Relaxed crystal structures

Cu3PSe3S (Cm), relaxed in r2SCAN+rVV10:
{"group": "Cm", "cell": {"a": 7.594, "b": 7.66, "c": 6.497, "beta": 125.23}, "sites": [["Cu", "2a", 0, 0, 0], ["Cu", "4b", 0.0208, 0.265, 0.5263], ["P", "2a", 0.5211, 0, 0.009], ["Se", "2a", 0.1534, 0, 0.7587], ["Se", "4b", 0.1382, 0.2596, 0.2577], ["S", "2a", 0.6316, 0, 0.7755]]}

NaMg4P3 (P4/mmm), relaxed in r2SCAN+rVV10:
{"group": "P4/mmm", "cell": {"a": 4.293, "c": 9.713}, "sites": [["Na", "1a", 0, 0, 0], ["Mg", "4i", 0, 0.5, 0.332], ["P", "1b", 0, 0, 0.5], ["P", "2h", 0.5, 0.5, 0.1988]]}

Mg2Si2AsP3 (C2), relaxed in r2SCAN+rVV10:
{"group": "C2", "cell": {"a": 11.727, "b": 5.746, "c": 5.782, "beta": 118.96}, "sites": [["Mg", "4c", 0.1291, 0, 0.8724], ["Si", "4c", 0.127, 0.5118, 0.382], ["As", "2a", 0, 0.2933, 0], ["P", "2b", 0, 0.7172, 0.5], ["P", "4c", 0.2503, 0.2593, 0.7066]]}

CsMg4P3 (R-3m), relaxed in r2SCAN+rVV10:
{"group": "R-3m", "cell": {"a": 4.284, "c": 37.331}, "sites": [["Cs", "3a", 0, 0, 0], ["Mg", "6c", 0, 0, 0.4179], ["Mg", "6c", 0, 0, 0.1952], ["P", "3b", 0, 0, 0.5], ["P", "6c", 0, 0, 0.2613]]}
